Relaxed structures from a DFT study of interstitial H in amorphous InGaZnO4

They can include metastable forms and reference structures, such as a clean host or a free molecule. Learned potentials proposed many of the starting structures, and made any amorphous part.

A periodic cell (Ga24HIn24O96Zn24, charge -1), relaxed in r2SCAN:
169
Lattice="12.9318 0 0 0 12.9318 0 0 0 12.9318" pbc="T T T"
O 10.523 7.827 -0.001
O 11.146 1.624 0.075
In 7.802 3.514 0.117
O 4.578 8.641 0.171
Zn 2.713 9.068 0.219
O 0.098 6.262 0.341
Zn 11.072 6.046 0.385
In 6.382 7.174 0.36
O 7.965 1.399 0.478
O 1.577 11.905 0.504
O 2.547 1.572 0.621
Ga 3.288 5.483 0.691
O 7.779 5.57 0.705
O 5.065 0.987 0.826
Ga 1.38 2.954 0.9
O 1.022 9.149 0.975
Ga 0.164 10.826 1.008
In 5.555 10.22 1.188
O 4.926 5.886 1.313
In 11.032 3.22 1.531
Ga 8.648 11.559 1.55
Ga 0.513 7.513 1.612
O 2.254 4.327 1.773
Zn 10.4 8.587 1.752
Zn 2.556 12.817 1.83
O 6.788 8.659 1.904
O 6.827 11.826 1.911
O 0.021 2.531 2.03
O 8.951 3.334 1.998
O 10.858 5.306 2.234
O 4.036 11.333 2.33
O 1.949 6.715 2.447
O 9.522 10.165 2.386
O 9.615 12.861 2.459
In 8.736 5.426 2.551
O 12.537 11.029 2.742
In 8.373 1.493 2.796
O 12.136 8.067 2.795
In 5.239 0.164 2.905
Zn 5.362 5.477 3.074
O 9.37 7.418 3.107
O 6.408 1.834 3.251
O 3.066 0.792 3.378
Ga 1.489 5.023 3.353
Zn 10.799 11.61 3.448
In 7.996 8.957 3.556
O 2.404 9.176 3.66
Zn 0.383 9.582 3.75
O 7.127 5.05 3.845
Ga 0.012 2.327 3.916
Zn 3.316 2.668 3.874
O 11.147 2.711 3.876
Ga 2.895 7.457 3.883
In 11.158 6.534 3.999
O 4.665 7.047 4.032
Ga 3.615 10.564 3.996
O 4.561 4.046 4.143
O 1.524 3.34 4.187
O 12.861 5.403 4.357
O 5.214 9.766 4.4
O 0.353 0.774 4.839
In 6.377 3.177 4.843
O 2.37 5.904 4.882
O 8.515 2.244 4.98
O 9.49 5.144 4.969
O 8.162 10.369 4.994
O 5.317 12.49 4.963
O 2.503 11.51 5.117
Ga 2.156 0.386 5.182
Ga 10.026 3.312 5.167
O 7.227 7.602 5.261
O 10.611 11.977 5.309
Ga 5.41 8.215 5.38
Ga 7.634 5.775 5.581
O 0.421 9.228 5.595
Zn 6.433 11.037 5.589
O 3.393 1.782 5.679
Zn 4.197 5.529 5.714
Ga 0.913 5.28 5.982
O 11.289 7.061 6.027
Zn 12.118 12.756 6.208
O 6.12 4.869 6.309
Ga 9.354 11.1 6.375
Zn 1.415 10.661 6.518
Zn 8.091 1.244 6.641
O 4.304 7.397 6.611
In 4.832 0.615 6.688
O 6.309 2.158 6.714
O 0.559 3.661 6.747
Ga 12.708 8.013 6.72
O 7.775 12.222 6.787
O 10.487 3.477 6.927
O 6.014 9.484 6.949
H 0.063 11.549 6.96
O 9.605 9.351 7.107
O 1.905 0.454 7.205
O 3.321 4.525 7.216
In 10.347 5.59 7.162
In 2.305 2.591 7.336
O 8.379 6.178 7.315
O 0.886 6.561 7.307
In 7.839 8.399 7.252
In 5.247 3.78 7.988
In 4.223 8.927 8.042
O 2.465 10.017 7.978
O 11.845 0.959 8.051
O 10.184 11.605 8.098
In 12.153 3.176 8.312
O 4.172 1.975 8.391
O 12.41 8.619 8.427
O 5.181 12.408 8.386
O 8.587 1.156 8.64
Zn 2.726 5.866 8.556
Zn 10.758 9.765 8.668
O 11.51 5.235 8.811
In 7.207 12.316 8.84
In 0.808 0.105 8.899
Ga 10.286 0.309 8.897
O 1.197 2.435 9.168
Zn 12.754 6.631 9.164
O 7.327 7.777 9.159
Zn 7.733 5.877 9.295
O 2.999 7.595 9.279
O 6.664 4.188 9.519
In 1.281 9.395 9.601
O 3.978 4.537 9.737
O 0.178 11.206 9.708
Ga 4.473 0.703 9.751
Zn 7.515 2.347 9.966
O 5.1 9.342 9.994
O 7.725 10.708 9.952
O 11.264 2.905 10.207
O 1.246 5.419 10.184
O 3.106 12.367 10.247
Ga 6.905 9.112 10.357
O 6.336 0.763 10.468
O 9.266 5.857 10.507
O 10.208 9.295 10.52
In 2.266 3.554 10.63
O 10.286 12.743 10.703
O 0.176 7.888 10.842
Ga 10.107 4.248 10.885
Zn 4.112 10.827 10.939
Ga 5.311 4.61 11.01
O 0.228 0.629 11.053
O 3.601 1.791 11.125
In 4.034 7.77 11.078
Zn 9.294 10.903 11.112
Zn 12.039 11.903 11.173
O 8.74 3.02 11.251
O 2.638 9.554 11.258
O 5.564 6.371 11.423
Zn 9.223 7.628 11.366
Ga 12.204 2.176 11.615
Ga 1.011 6.466 11.685
Zn 11.709 8.922 11.744
In 2.128 0.295 11.878
O 7.534 8.438 11.946
O 0.719 3.22 12.136
O 5.907 3.296 12.173
O 5.394 11.295 12.302
Zn 9.556 0.784 12.361
O 3.47 4.071 12.411
O 2.642 6.821 12.482
In 6.568 0.034 12.591
O 10.785 4.347 12.596
O 11.848 10.674 12.624
O 8.602 11.839 12.662
Ga 4.315 2.368 12.794

A periodic cell (Ga24HIn24O96Zn24, charge -1), relaxed in HSE06:
169
Lattice="12.9318 0 0 0 12.9318 0 0 0 12.9318" pbc="T T T"
O 11.135 1.637 0.059
In 7.772 3.499 0.132
O 4.593 8.641 0.168
Zn 2.719 9.054 0.2
O 0.109 6.309 0.32
Zn 11.101 6.048 0.4
In 6.375 7.167 0.363
O 7.943 1.393 0.484
O 1.589 11.921 0.491
O 2.527 1.578 0.601
Ga 3.291 5.476 0.683
O 7.752 5.548 0.72
O 5.041 0.982 0.829
Ga 1.375 2.967 0.888
O 1.056 9.166 1.015
Ga 0.188 10.835 1.001
In 5.556 10.209 1.207
O 4.915 5.892 1.32
In 11.022 3.22 1.522
Ga 0.524 7.527 1.616
Ga 8.627 11.558 1.563
Zn 10.394 8.584 1.749
O 2.222 4.352 1.763
Zn 2.598 12.834 1.803
O 6.785 8.654 1.911
O 6.815 11.819 1.93
O 0.006 2.538 2.008
O 8.949 3.324 1.99
O 10.846 5.301 2.24
O 4.042 11.317 2.349
O 9.504 10.161 2.379
In 8.733 5.418 2.543
O 1.935 6.723 2.472
O 9.593 12.864 2.457
O 12.53 11.03 2.722
In 8.372 1.498 2.8
O 12.131 8.061 2.784
In 5.242 0.15 2.927
Zn 5.36 5.474 3.079
O 9.363 7.407 3.099
O 6.418 1.81 3.267
O 3.088 0.787 3.38
Ga 1.48 5.024 3.358
Zn 10.793 11.611 3.43
In 8.001 8.943 3.554
O 2.392 9.163 3.728
Zn 0.371 9.584 3.745
O 7.135 5.041 3.838
Ga 0.005 2.314 3.886
Zn 3.306 2.667 3.894
O 11.146 2.709 3.867
Ga 2.894 7.445 3.899
In 11.155 6.535 3.986
O 4.66 7.039 4.041
Ga 3.604 10.558 4.013
O 4.574 4.03 4.145
O 1.507 3.332 4.16
O 12.859 5.418 4.36
O 5.193 9.758 4.425
O 0.349 0.77 4.819
In 6.385 3.176 4.833
O 2.371 5.887 4.885
O 8.522 2.244 4.979
O 9.489 5.141 4.959
O 8.154 10.348 4.988
O 5.329 12.489 4.977
O 2.514 11.524 5.137
Ga 2.145 0.391 5.187
Ga 10.03 3.315 5.157
O 7.225 7.59 5.261
O 10.601 11.96 5.297
Ga 5.411 8.206 5.384
Ga 7.641 5.767 5.574
O 0.338 9.302 5.603
Zn 6.429 11.018 5.595
O 3.378 1.772 5.692
Zn 4.205 5.52 5.719
Ga 0.903 5.308 5.985
O 11.27 7.084 6
Zn 12.106 12.743 6.182
O 6.144 4.848 6.305
Ga 9.349 11.089 6.368
Zn 1.425 10.656 6.526
Zn 8.076 1.226 6.63
O 4.315 7.384 6.612
In 4.832 0.62 6.681
O 6.303 2.153 6.693
Ga 12.674 8.048 6.708
O 0.591 3.696 6.769
O 7.782 12.207 6.794
O 10.51 3.5 6.904
O 6.013 9.458 6.96
H 0.076 11.595 7.002
In 10.359 5.603 7.133
O 9.576 9.353 7.116
O 1.872 0.486 7.214
O 3.361 4.51 7.23
In 7.832 8.382 7.244
O 8.396 6.173 7.302
O 0.872 6.616 7.268
In 2.311 2.599 7.35
In 5.265 3.757 7.977
In 4.227 8.896 8.048
O 2.469 9.972 7.975
O 11.807 0.994 8.062
O 10.199 11.606 8.082
In 12.151 3.212 8.307
O 4.181 1.97 8.387
O 12.409 8.649 8.419
O 5.194 12.429 8.372
O 8.568 1.136 8.647
Zn 2.791 5.83 8.598
Zn 10.738 9.758 8.667
O 11.543 5.268 8.75
In 7.197 12.305 8.836
In 0.737 0.151 8.869
Ga 10.267 0.298 8.896
Zn 12.799 6.646 9.127
O 1.185 2.459 9.165
O 7.347 7.771 9.151
Zn 7.758 5.868 9.279
O 3.054 7.564 9.284
O 6.659 4.181 9.508
In 1.283 9.429 9.602
O 0.222 11.247 9.714
Ga 4.48 0.702 9.755
O 3.979 4.503 9.751
Zn 7.515 2.33 9.981
O 5.116 9.324 9.992
O 7.712 10.711 9.954
O 11.263 2.951 10.208
O 1.267 5.431 10.186
Ga 6.916 9.098 10.349
O 3.178 12.355 10.305
O 6.327 0.752 10.483
O 9.283 5.849 10.498
O 10.199 9.301 10.526
In 2.255 3.554 10.641
O 10.287 12.732 10.7
O 0.199 7.912 10.821
Ga 10.087 4.244 10.921
O 0.229 0.654 11.044
Ga 5.324 4.6 10.996
Zn 4.15 10.804 10.968
O 3.579 1.8 11.113
In 4.054 7.767 11.082
Zn 9.278 10.91 11.114
O 2.654 9.536 11.243
Zn 12.051 11.916 11.169
O 8.714 3.036 11.271
O 5.554 6.353 11.435
Zn 9.226 7.622 11.368
Ga 12.195 2.194 11.605
Ga 1.03 6.496 11.668
Zn 11.706 8.918 11.735
In 2.12 0.297 11.857
O 7.525 8.409 11.937
O 0.707 3.232 12.131
O 5.888 3.297 12.18
O 5.428 11.276 12.336
Zn 9.556 0.754 12.396
O 3.445 4.055 12.426
O 2.653 6.824 12.483
In 6.549 0.035 12.61
O 10.788 4.353 12.612
O 11.892 10.669 12.607
O 8.601 11.843 12.678
Ga 4.296 2.359 12.782
O 10.526 7.822 12.927

A periodic cell (Ga24HIn24O96Zn24, charge +1), relaxed in r2SCAN:
169
Lattice="12.9318 0 0 0 12.9318 0 0 0 12.9318" pbc="T T T"
O 10.546 7.832 0.017
O 11.127 1.615 0.137
In 7.744 3.538 0.133
O 4.428 8.735 0.242
Zn 2.684 9.667 0.21
O 0.143 6.222 0.33
Zn 11.12 6.049 0.354
In 6.376 7.177 0.368
O 7.923 1.415 0.478
O 1.732 11.667 0.464
O 2.416 1.44 0.619
O 7.791 5.603 0.673
O 5.014 1 0.849
Ga 1.489 3.022 0.818
Ga 3.263 5.462 0.779
O 1.007 9.135 0.922
Ga 0.135 10.791 1.028
In 5.587 10.236 1.107
O 4.945 5.841 1.317
In 11.035 3.277 1.5
Ga 0.587 7.5 1.574
Ga 8.642 11.552 1.61
Zn 10.441 8.604 1.767
Zn 2.663 12.781 1.771
O 6.791 8.673 1.863
O 6.806 11.832 1.9
O 0.073 2.772 1.984
O 8.939 3.363 1.967
O 2.413 4.2 1.962
O 10.842 5.337 2.202
O 4.048 11.308 2.293
O 2.001 6.623 2.38
O 9.534 10.165 2.422
In 8.728 5.457 2.527
O 9.598 12.855 2.526
In 8.401 1.533 2.799
O 12.21 8.059 2.794
O 12.557 11.046 2.761
In 5.272 0.157 2.927
Zn 5.339 5.383 3.083
O 9.381 7.434 3.097
O 6.427 1.846 3.24
O 3.095 0.787 3.378
Ga 1.484 4.946 3.389
In 7.99 8.95 3.53
Zn 10.861 11.678 3.496
O 2.362 9.082 3.698
Ga 12.922 2.35 3.811
O 11.114 2.702 3.814
O 7.131 5.042 3.833
Ga 2.925 7.375 3.818
Zn 0.37 9.569 3.792
Zn 3.262 2.643 3.913
Ga 3.619 10.45 3.905
In 11.169 6.546 3.963
O 4.689 6.988 4.042
O 1.487 3.294 4.331
O 4.549 3.966 4.255
O 12.849 5.39 4.351
O 5.232 9.734 4.368
O 0.255 0.711 4.59
In 6.431 3.173 4.848
O 2.373 5.878 4.876
Ga 2.008 0.246 4.963
O 8.524 2.25 5.004
O 9.506 5.159 4.954
O 8.152 10.364 4.99
O 2.577 11.447 5.024
O 5.408 12.527 4.974
Ga 10.04 3.329 5.137
O 7.251 7.611 5.243
Ga 5.423 8.196 5.373
O 10.695 11.96 5.415
Ga 7.668 5.784 5.567
Zn 6.406 11.007 5.604
Zn 4.227 5.539 5.724
O 0.261 9.522 5.693
O 3.065 1.499 5.868
Ga 0.885 5.366 5.977
O 11.29 7.131 5.988
Zn 12.15 12.906 6.215
O 6.191 4.851 6.318
Ga 9.32 11.101 6.298
Zn 1.588 10.681 6.547
Zn 8.088 1.241 6.649
O 4.363 7.363 6.63
In 4.804 0.602 6.658
O 6.276 2.132 6.721
Ga 12.7 8.109 6.682
O 7.817 12.22 6.847
O 10.529 3.498 6.885
O 0.567 3.794 6.86
O 6.02 9.486 6.934
O 1.033 12.575 6.927
In 10.399 5.615 7.124
In 7.859 8.419 7.221
O 9.597 9.474 7.209
In 2.308 2.757 7.315
O 3.402 4.57 7.265
O 8.436 6.229 7.295
O 0.873 6.672 7.251
In 5.302 3.765 7.978
O 2.523 9.971 8.022
O 11.761 0.97 8.075
In 4.268 8.852 8.086
O 4.109 1.988 8.345
In 12.12 3.173 8.323
O 10.114 11.676 8.31
O 12.421 8.578 8.434
O 5.104 12.421 8.396
O 8.535 1.219 8.673
Zn 2.83 5.831 8.705
Zn 10.83 9.626 8.744
O 11.488 5.219 8.829
H 9.341 11.273 8.752
In 7.112 12.389 8.881
In 0.773 0.063 8.957
Ga 10.248 0.523 9.056
O 1.235 2.265 9.071
Zn 12.802 6.587 9.111
O 7.333 7.816 9.126
Zn 7.801 5.934 9.253
O 3.04 7.581 9.356
O 6.685 4.252 9.507
In 1.269 9.369 9.594
Ga 4.4 0.751 9.734
O 0.05 11.13 9.652
O 3.986 4.466 9.817
O 7.822 10.741 9.862
Zn 7.494 2.389 10
O 5.122 9.386 10.004
O 1.257 5.349 10.124
O 2.944 12.427 10.109
O 11.184 2.811 10.187
Ga 6.929 9.147 10.323
O 6.278 0.816 10.458
O 9.271 5.893 10.52
In 2.252 3.483 10.636
O 10.221 9.313 10.572
O 0.204 7.842 10.831
Zn 4.095 10.913 10.766
O 10.231 12.787 10.785
Ga 10.098 4.269 10.872
Ga 5.408 4.705 10.956
O 0.163 0.578 11.074
O 3.578 1.748 11.149
In 3.977 7.873 11.216
O 2.628 9.664 11.203
Zn 11.964 11.851 11.152
O 8.7 3.089 11.272
Zn 9.262 10.845 11.251
O 5.563 6.453 11.428
Zn 9.21 7.63 11.434
Ga 12.143 2.149 11.645
Ga 1.045 6.407 11.657
Zn 11.76 8.886 11.768
In 2.069 0.234 11.875
O 7.53 8.515 11.943
O 0.688 3.168 12.074
O 5.825 3.388 12.192
O 5.327 11.362 12.225
Zn 9.535 0.77 12.448
O 2.683 6.665 12.424
O 10.876 4.349 12.53
In 6.531 0.058 12.609
O 3.209 3.907 12.593
O 11.826 10.667 12.64
O 8.565 11.829 12.72
Ga 4.296 2.369 12.798

A periodic cell (Ga24HIn24O96Zn24, charge +1), relaxed in HSE06:
169
Lattice="12.9318 0 0 0 12.9318 0 0 0 12.9318" pbc="T T T"
O 10.544 7.827 0.012
O 11.114 1.634 0.118
In 7.724 3.519 0.152
O 4.455 8.728 0.229
Zn 2.695 9.631 0.196
O 0.144 6.285 0.308
Zn 11.141 6.052 0.38
In 6.369 7.163 0.371
O 1.746 11.695 0.447
O 7.902 1.406 0.493
O 2.417 1.461 0.587
Ga 3.273 5.452 0.747
O 7.765 5.576 0.695
O 4.986 0.975 0.848
Ga 1.461 3.014 0.822
O 1.043 9.162 0.977
Ga 0.168 10.814 1.027
In 5.593 10.218 1.131
O 4.931 5.851 1.326
In 11.021 3.27 1.506
Ga 0.592 7.522 1.583
Ga 8.633 11.555 1.615
Zn 2.734 12.804 1.726
Zn 10.435 8.604 1.762
O 2.344 4.247 1.909
O 6.787 8.657 1.874
O 6.804 11.819 1.916
O 0.045 2.723 1.967
O 8.935 3.352 1.971
O 10.834 5.328 2.218
O 4.062 11.298 2.312
O 1.972 6.646 2.423
O 9.519 10.162 2.412
In 8.728 5.449 2.526
O 9.582 12.859 2.527
O 12.556 11.058 2.748
In 8.399 1.533 2.806
O 12.197 8.064 2.785
In 5.289 0.136 2.947
Zn 5.337 5.396 3.09
O 9.374 7.424 3.09
O 6.436 1.82 3.258
O 3.116 0.792 3.37
Ga 1.475 4.966 3.387
In 7.997 8.936 3.525
Zn 10.854 11.678 3.479
O 2.362 9.084 3.743
Ga 12.916 2.342 3.795
O 11.114 2.705 3.819
O 7.137 5.038 3.829
Ga 2.914 7.377 3.847
Zn 0.368 9.583 3.788
Zn 3.257 2.644 3.941
Ga 3.612 10.454 3.924
In 11.17 6.555 3.954
O 4.676 6.986 4.057
O 4.56 3.958 4.246
O 1.475 3.299 4.286
O 12.846 5.404 4.358
O 5.213 9.728 4.394
O 0.268 0.714 4.582
In 6.434 3.176 4.836
Ga 2.02 0.255 4.927
O 9.501 5.162 4.95
O 2.373 5.863 4.886
O 8.526 2.255 5.004
O 8.139 10.356 4.968
O 2.58 11.465 5.038
O 5.401 12.521 4.986
Ga 10.037 3.335 5.132
O 7.248 7.604 5.245
Ga 5.423 8.189 5.38
O 10.679 11.948 5.403
Ga 7.67 5.779 5.562
Zn 6.397 10.99 5.609
Zn 4.23 5.535 5.732
O 0.241 9.554 5.688
O 3.046 1.499 5.877
Ga 0.879 5.377 5.979
O 11.272 7.164 5.961
Zn 12.148 12.883 6.183
O 6.207 4.832 6.313
Ga 9.304 11.085 6.274
In 4.792 0.609 6.65
Zn 8.065 1.228 6.638
O 4.379 7.356 6.639
Zn 1.581 10.697 6.56
O 6.263 2.128 6.694
Ga 12.68 8.139 6.667
O 7.824 12.207 6.848
O 10.542 3.525 6.868
O 0.596 3.804 6.868
O 6.02 9.467 6.948
O 0.994 12.574 6.952
In 10.403 5.638 7.089
O 0.857 6.711 7.212
In 7.842 8.398 7.223
O 9.557 9.471 7.203
In 2.319 2.76 7.333
O 3.434 4.55 7.273
O 8.441 6.222 7.287
In 5.318 3.743 7.967
O 2.517 9.933 8.014
O 11.723 1.002 8.091
In 4.264 8.837 8.09
O 4.118 1.98 8.34
In 12.108 3.218 8.313
O 10.113 11.658 8.308
O 12.422 8.622 8.418
O 5.119 12.438 8.37
O 8.514 1.195 8.679
O 11.529 5.269 8.749
Zn 2.884 5.804 8.735
Zn 10.788 9.585 8.736
H 9.334 11.258 8.73
In 0.681 0.121 8.94
In 7.102 12.374 8.874
Ga 10.222 0.494 9.044
O 1.229 2.275 9.067
Zn 12.843 6.615 9.078
O 7.369 7.807 9.134
Zn 7.816 5.914 9.247
O 3.096 7.554 9.358
O 6.676 4.23 9.503
In 1.27 9.419 9.6
Ga 4.408 0.743 9.736
O 0.101 11.184 9.688
O 3.988 4.435 9.82
O 7.809 10.74 9.861
Zn 7.484 2.369 10.021
O 5.139 9.365 10
O 1.276 5.363 10.131
O 11.207 2.888 10.196
O 3.034 12.399 10.173
Ga 6.939 9.132 10.325
O 6.27 0.79 10.469
O 9.283 5.871 10.517
In 2.247 3.49 10.649
O 10.209 9.315 10.575
O 0.223 7.873 10.806
Zn 4.138 10.883 10.812
O 10.235 12.787 10.78
Ga 10.073 4.257 10.923
Ga 5.4 4.676 10.962
O 0.168 0.616 11.075
O 3.56 1.763 11.129
In 3.999 7.857 11.211
O 2.646 9.633 11.197
Zn 9.251 10.865 11.237
Zn 11.977 11.878 11.173
O 8.686 3.072 11.3
O 5.553 6.419 11.445
Zn 9.212 7.619 11.434
Ga 12.142 2.182 11.644
Ga 1.058 6.444 11.642
Zn 11.751 8.888 11.762
In 2.07 0.237 11.85
O 7.52 8.479 11.94
O 0.686 3.196 12.079
O 5.828 3.36 12.192
O 5.378 11.328 12.262
O 2.686 6.681 12.428
Zn 9.527 0.767 12.458
In 6.522 0.049 12.629
O 3.244 3.915 12.573
O 10.86 4.353 12.567
O 11.869 10.665 12.636
O 8.571 11.837 12.729
Ga 4.281 2.351 12.784

A periodic cell (Ga24HIn24O96Zn24, charge +1), relaxed in r2SCAN:
169
Lattice="12.9318 0 0 0 12.9318 0 0 0 12.9318" pbc="T T T"
O 11.128 1.607 0.107
In 7.788 3.549 0.118
Zn 2.707 9.7 0.199
O 0.158 6.23 0.322
O 4.435 8.722 0.253
Zn 11.18 6.022 0.416
O 7.902 1.44 0.52
In 6.195 7.227 0.467
O 1.741 11.645 0.451
O 2.418 1.412 0.624
O 7.868 5.732 0.568
O 5.031 1.003 0.848
Ga 1.476 2.972 0.848
Ga 3.234 5.437 0.778
O 1.036 9.117 0.887
Ga 0.132 10.748 0.964
In 5.583 10.262 1.137
O 4.919 5.785 1.348
In 11.015 3.233 1.538
Ga 8.666 11.605 1.548
Ga 0.623 7.502 1.572
Zn 10.44 8.62 1.726
Zn 2.607 12.766 1.805
O 2.358 4.205 1.943
O 6.729 8.688 1.946
O 6.822 11.858 1.878
O 0.054 2.695 1.987
O 8.9 3.406 1.974
O 10.85 5.325 2.239
O 9.528 10.188 2.344
O 4.042 11.312 2.309
O 2.022 6.626 2.395
In 8.728 5.492 2.518
O 9.609 12.898 2.483
O 12.212 8.074 2.749
O 12.559 11.047 2.687
In 8.358 1.535 2.769
In 5.252 0.171 2.923
Zn 5.3 5.381 3.132
O 9.386 7.463 3.062
O 6.398 1.865 3.245
O 3.071 0.779 3.396
Ga 1.491 4.952 3.41
Zn 10.876 11.716 3.434
In 8.022 8.999 3.539
O 2.364 9.098 3.693
Ga 12.917 2.335 3.822
O 11.11 2.722 3.806
O 7.121 5.072 3.805
Ga 2.932 7.395 3.839
Zn 0.372 9.607 3.768
In 11.18 6.578 3.945
Ga 3.628 10.464 3.933
Zn 3.254 2.619 3.975
O 4.698 7.015 4.053
O 1.475 3.299 4.332
O 4.53 3.963 4.287
O 12.861 5.425 4.361
O 5.229 9.755 4.427
O 0.245 0.709 4.605
In 6.438 3.191 4.845
O 9.491 5.183 4.934
O 2.386 5.892 4.894
Ga 1.982 0.241 5.011
O 8.517 2.27 4.988
O 8.194 10.386 5.006
O 2.574 11.451 5.041
O 5.402 12.527 4.963
Ga 10.029 3.348 5.124
O 7.284 7.634 5.248
O 10.698 12.001 5.309
Ga 5.464 8.207 5.399
Ga 7.672 5.81 5.558
Zn 6.451 11.026 5.605
Zn 4.237 5.555 5.749
O 0.25 9.559 5.666
O 3.066 1.498 5.888
Ga 0.887 5.413 5.991
O 11.274 7.173 5.953
Zn 12.103 12.886 6.241
O 6.21 4.863 6.31
Ga 9.396 11.155 6.347
Zn 8.082 1.24 6.625
O 4.393 7.367 6.645
Zn 1.59 10.675 6.556
In 4.826 0.593 6.663
O 6.278 2.146 6.709
Ga 12.655 8.166 6.669
O 7.792 12.227 6.81
O 10.554 3.539 6.858
O 0.619 3.849 6.898
O 1.02 12.569 6.923
O 6.07 9.472 6.976
In 10.406 5.649 7.083
O 0.84 6.736 7.24
In 7.949 8.472 7.237
O 9.7 9.475 7.168
In 2.34 2.772 7.34
O 3.442 4.576 7.285
O 8.438 6.239 7.294
In 5.337 3.753 7.98
O 2.554 9.996 8.03
O 10.294 11.792 8.005
O 11.83 1.092 8.076
In 4.285 8.86 8.089
In 12.136 3.244 8.324
O 4.145 1.976 8.355
O 12.438 8.69 8.411
O 5.164 12.407 8.391
Zn 11.095 10.113 8.538
O 8.556 1.206 8.63
Zn 2.857 5.812 8.734
O 11.481 5.287 8.798
In 7.194 12.312 8.846
In 0.759 0.119 8.938
Ga 10.275 0.446 8.902
O 1.286 2.28 9.097
Zn 12.807 6.632 9.082
Zn 7.86 5.93 9.222
O 7.594 7.861 9.208
O 3.017 7.583 9.341
O 6.724 4.232 9.516
In 1.273 9.383 9.579
O 0.013 11.158 9.595
Ga 4.463 0.727 9.733
O 4.015 4.459 9.825
Zn 7.516 2.35 9.96
O 5.151 9.301 10.03
O 7.713 10.717 9.997
O 1.273 5.332 10.114
H 9.675 8.862 10.079
O 3.01 12.403 10.109
O 11.3 2.889 10.231
Ga 6.952 9.071 10.424
O 10.316 9.519 10.396
O 6.324 0.783 10.459
O 9.185 5.715 10.618
In 2.285 3.472 10.659
Zn 4.146 10.88 10.746
O 10.275 12.81 10.691
O 0.173 7.819 10.8
Ga 10.105 4.156 10.926
Ga 5.435 4.706 10.957
O 0.227 0.563 11.09
Zn 9.26 11.06 11.101
O 3.632 1.738 11.155
In 3.95 7.852 11.204
O 2.634 9.659 11.189
Zn 11.994 11.878 11.159
O 8.763 2.876 11.304
O 5.541 6.448 11.456
Ga 1.041 6.396 11.632
Ga 12.21 2.118 11.659
Zn 11.661 8.786 11.725
In 2.155 0.204 11.87
Zn 8.816 6.982 12.042
O 0.705 3.194 12.105
O 7.484 8.414 12.059
O 5.877 3.41 12.203
Zn 9.487 0.925 12.315
O 5.292 11.363 12.258
O 2.672 6.651 12.424
In 6.542 0.053 12.6
O 3.26 3.897 12.593
O 10.737 4.344 12.632
O 11.836 10.589 12.556
O 8.576 11.917 12.665
Ga 4.343 2.376 12.799
O 10.465 7.765 12.916
